Relaxed structures: amorphous SiO2/HfO2 with an oxide layer of 75% Sr and 25% Be

Each slab has the added oxide between SiO2 below and HfO2 above. Learned potentials melted, quenched and relaxed it. DFT then relaxed only its middle, for up to 12 steps.

A slab (Be2Hf24O104Si24Sr6), relaxed in r2SCAN:
160
Lattice="10.5 0 0 0 10.5 0 0 0 29" pbc="T T F"
O 7.371 4.934 5.486
O 4.651 5.591 5.458
O 1.428 1.684 5.733
O 9.384 2.866 5.727
O 2.756 3.813 5.694
O 6.246 7.569 5.672
O 9.777 0.232 5.997
Si 6.162 5.963 5.975
O 4.251 1.66 6.16
Si 10.389 1.69 6.301
O 6.855 2.518 6.337
Si 8.045 3.649 6.314
Si 3.29 5.213 6.276
O 2.093 6.323 6.288
O 6.211 10.37 6.298
Si 2.782 2.344 6.382
O 8.3 8.687 6.446
O 0.492 8.458 6.636
Si 6.706 8.83 6.618
Si 5.757 1.38 6.773
Si 9.676 9.382 6.881
Si 1.117 7.121 7.327
O 6.214 5.723 7.58
O 8.59 4.231 7.754
O 3.717 4.89 7.806
O 10.267 6.33 7.813
O 10.495 1.789 7.933
O 2.528 2.356 8
O 6.161 8.542 8.115
O 5.701 1.542 8.386
O 9.468 9.701 8.452
O 0.676 4.146 8.618
Si 9.78 4.975 8.579
Si 5.046 5.304 8.612
O 2.06 7.514 8.598
Si 1.121 2.605 8.774
O 5.321 3.982 9.466
Si 5.384 8.167 9.514
Si 6.069 2.574 9.582
O 4.944 6.599 9.562
O 7.634 2.892 9.822
O 3.946 8.923 9.76
Si 10.252 9.463 9.839
O 1.38 9.691 9.77
Si 2.409 8.411 9.87
O 9.161 5.128 10.041
O 1.149 2.287 10.352
O 10.076 7.941 10.393
O 6.35 8.53 10.77
Si 8.279 4.037 10.862
O 5.655 1.905 11.009
O 9.698 10.424 11.037
O 2.02 7.465 11.157
O 7.109 4.925 11.553
Si 0.469 7.489 11.709
O 3.271 2.088 11.76
Si 1.66 2.199 11.908
O 9.067 3.161 11.904
Sr 7.714 1.185 12.271
Si 4.726 2.423 12.264
Si 6.375 8.12 12.366
O 1.254 0.719 12.493
O 10.217 6.353 12.544
O 5.479 6.743 12.547
Si 10.475 10.26 12.519
O 4.956 3.987 12.626
O 0.482 8.752 12.75
Si 6.066 5.218 12.774
O 7.844 7.788 12.943
O 1.366 3.225 13.076
O 5.793 9.339 13.274
Be 9.09 7.048 13.426
O 5.191 1.514 13.53
O 9.329 0.055 13.561
Sr 9.871 4.144 13.891
Be 5.054 10.47 14.051
O 6.691 5.169 14.234
O 8.155 2.326 14.475
O 9.186 6.66 14.928
Sr 2.59 2.039 15.21
Hf 9.075 0.911 15.447
Sr 6.756 7.516 15.416
O 4.332 10.397 15.388
Sr 6.206 3.174 15.501
O 0.473 1.075 15.655
O 8.178 9.65 15.995
O 3.963 3.98 16.082
O 0.287 5.057 16.403
Si 9.486 6.02 16.37
O 8.255 4.982 16.711
Sr 0.812 9.554 17.01
O 8.525 1.46 17.35
O 2.89 8.59 17.363
O 5.952 8.737 17.41
Hf 4.253 10.007 17.353
O 9.555 7.158 17.523
O 2.715 0.904 17.555
O 5.898 0.852 17.713
Hf 4.128 4.953 17.727
O 5.871 6.138 17.661
O 2.483 6.139 17.784
Hf 7.547 10.039 17.858
O 5.649 3.65 18.327
Hf 1.037 4.804 18.292
Hf 7.35 4.776 18.45
O 0.369 2.939 18.598
O 9.494 9.92 18.559
O 2.779 3.773 18.754
Hf 9.448 1.599 19.194
Hf 2.699 7.649 19.215
Hf 2.327 1.87 19.253
Hf 5.873 7.562 19.254
Hf 6.047 1.975 19.366
O 7.95 3.162 19.375
Hf 9.571 7.933 19.427
O 0.95 8.533 19.368
O 7.598 8.597 19.383
O 4.328 8.845 19.437
O 0.462 5.956 19.747
O 7.586 0.709 19.804
O 4.198 1.193 19.804
O 7.677 6.128 19.788
O 4.255 6.176 19.75
O 0.748 0.806 19.861
O 2.448 2.043 21.447
O 5.943 2.041 21.441
O 9.452 2.044 21.439
O 2.449 7.291 21.444
O 5.946 7.292 21.444
O 9.449 7.295 21.441
O 2.447 4.769 21.637
O 5.944 4.771 21.633
O 9.445 4.772 21.634
O 2.449 10.018 21.635
O 5.945 10.02 21.639
O 9.448 10.024 21.635
Hf 0.7 0.64 21.928
Hf 4.196 0.639 21.933
Hf 7.696 0.638 21.926
Hf 0.696 5.889 21.927
Hf 4.195 5.89 21.928
Hf 7.695 5.889 21.927
Hf 2.446 3.305 23.029
Hf 5.944 3.304 23.022
Hf 9.446 3.303 23.022
Hf 2.446 8.554 23.027
Hf 5.946 8.553 23.027
Hf 9.447 8.556 23.023
O 0.696 2.015 23.399
O 4.197 2.015 23.401
O 7.697 2.014 23.392
O 7.693 4.454 23.448
O 0.697 7.266 23.395
O 4.196 7.264 23.399
O 7.698 7.265 23.395
O 0.694 4.455 23.453
O 4.196 4.457 23.455
O 0.697 9.707 23.453
O 4.195 9.706 23.459
O 7.697 9.705 23.452

A slab (Be2Hf24O104Si24Sr6), relaxed in r2SCAN:
160
Lattice="10.5 0 0 0 10.5 0 0 0 29" pbc="T T F"
O 0.847 8.879 5.473
O 0.932 1.259 5.688
O 0.265 6.257 5.8
O 2.784 7.264 5.815
Si 1.23 7.497 6.243
Si 0.783 10.255 6.324
O 1.045 3.868 6.393
O 5.348 8.243 6.425
O 8.918 4.305 6.462
O 4.71 5.647 6.553
Si 10.377 4.962 6.707
Si 4.135 7.156 6.672
Si 1.398 2.364 6.817
O 9.794 10.191 6.92
O 8.168 1.87 7.043
O 2.973 2.084 7.119
O 4.761 0.127 7.209
O 6.418 3.913 7.24
O 2.071 10.156 7.342
Si 7.937 3.423 7.417
O 7.31 9.97 7.425
Si 5.804 9.42 7.493
Si 8.584 0.428 7.667
Si 3.33 0.616 7.748
Si 5.347 4.935 7.868
O 1.03 7.616 7.872
O 0.608 2.029 8.198
O 3.703 7.353 8.231
O 10.328 5.417 8.269
O 4.253 4.157 8.778
O 5.888 6.121 8.89
O 8.192 3.64 8.99
Si 0.256 6.779 9.037
O 5.713 8.797 8.997
O 9.165 0.664 9.189
Si 4.938 7.411 9.287
O 3.46 0.611 9.356
Si 10.488 1.511 9.589
O 9.688 7.808 9.791
O 2.675 2.848 10.346
Si 3.978 3.822 10.34
O 1.013 6.087 10.331
O 1.085 0.696 10.449
O 10.162 2.788 10.491
Si 8.803 3.647 10.469
Si 2.608 1.27 10.645
O 4.405 7.702 10.748
O 5.244 3.026 11.045
O 9.147 5.113 11.022
O 3.686 5.153 11.095
Sr 5.251 10.243 11.195
O 7.806 2.822 11.401
Si 9.383 8.2 11.398
Si 0.064 5.701 11.62
O 7.81 7.872 11.773
O 9.783 9.673 11.886
O 3.2 0.816 12.027
Si 6.404 2.764 12.172
O 10.242 7.135 12.292
Si 4.366 7.452 12.377
Be 3.14 5.224 12.482
O 0.617 4.673 12.716
O 5.711 6.578 12.739
O 6.149 1.312 12.792
O 3.054 6.712 12.93
O 4.622 8.912 12.946
Si 7.134 7.235 13.153
Hf 0.509 0.102 13.259
O 6.5 3.775 13.444
O 0.788 2.134 13.56
O 3.142 4.17 13.558
O 7.972 5.967 13.816
Si 0.248 3.612 13.951
O 1.837 9.39 13.995
O 9.102 3.63 14.146
Sr 4.033 2.09 14.297
O 7.102 8.354 14.302
Si 7.683 4.44 14.388
Be 1.561 7.946 14.512
Sr 7.513 0.24 14.562
O 9.845 0.064 14.726
O 0.961 4.202 15.311
Hf 2.869 5.145 15.266
O 0.307 7.527 15.259
Sr 4.153 8.975 15.258
O 2.673 7.153 15.429
O 5.384 0.479 15.695
O 7.187 4.481 15.906
Sr 8.61 7.386 15.938
O 4.374 4.14 15.958
Sr 0.557 0.517 16.956
Hf 1.212 7.493 17.085
O 2.351 9.221 17.115
O 1.95 2.491 17.298
O 2.162 5.521 17.265
O 9.749 2.613 17.361
Hf 5.783 3.874 17.467
O 10.017 5.858 17.498
O 10.119 8.802 17.523
Hf 5.8 0.466 17.618
O 4.574 2.179 17.609
O 5.063 6.035 17.64
O 5.094 8.802 17.575
O 7.567 9.972 17.595
Hf 0.695 4.011 17.674
O 7.012 2.089 17.757
Si 5.665 7.42 18.249
O 7.297 7.334 18.411
O 7.393 4.332 18.77
Hf 8.592 2.476 18.913
Hf 8.826 9.238 18.937
Hf 3.103 2.253 18.958
Hf 3.288 5.664 19.041
O 2.221 7.455 19.019
Hf 3.189 9.316 18.982
O 2.128 0.476 19.145
Hf 8.739 5.792 19.059
O 2.026 4.056 19.306
O 4.718 0.303 19.413
O 9.512 0.586 19.393
O 4.618 4.051 19.369
O 9.887 4.066 19.486
O 4.744 7.472 19.594
O 9.688 7.493 19.642
O 3.408 2.265 21.154
O 8.655 2.263 21.15
O 3.403 5.757 21.156
O 8.652 5.757 21.157
O 3.406 9.256 21.157
O 8.655 9.254 21.155
O 5.932 2.258 21.346
O 0.681 2.26 21.35
O 0.678 5.759 21.359
O 5.929 5.757 21.353
O 0.68 9.256 21.353
O 5.93 9.257 21.35
Hf 4.818 0.508 21.639
Hf 10.069 0.508 21.637
Hf 4.815 4.007 21.638
Hf 10.065 4.008 21.643
Hf 4.815 7.506 21.64
Hf 10.066 7.508 21.646
Hf 2.153 2.259 22.738
Hf 7.402 2.259 22.734
Hf 2.152 5.757 22.742
Hf 7.4 5.756 22.741
Hf 2.151 9.256 22.741
Hf 7.401 9.256 22.738
O 3.446 0.51 23.109
O 8.694 0.51 23.104
O 3.444 4.007 23.112
O 8.694 4.007 23.114
O 3.443 7.507 23.111
O 8.693 7.508 23.116
O 1.005 0.509 23.164
O 6.255 0.51 23.164
O 1.003 4.006 23.17
O 6.253 4.006 23.163
O 1.003 7.51 23.173
O 6.253 7.508 23.166
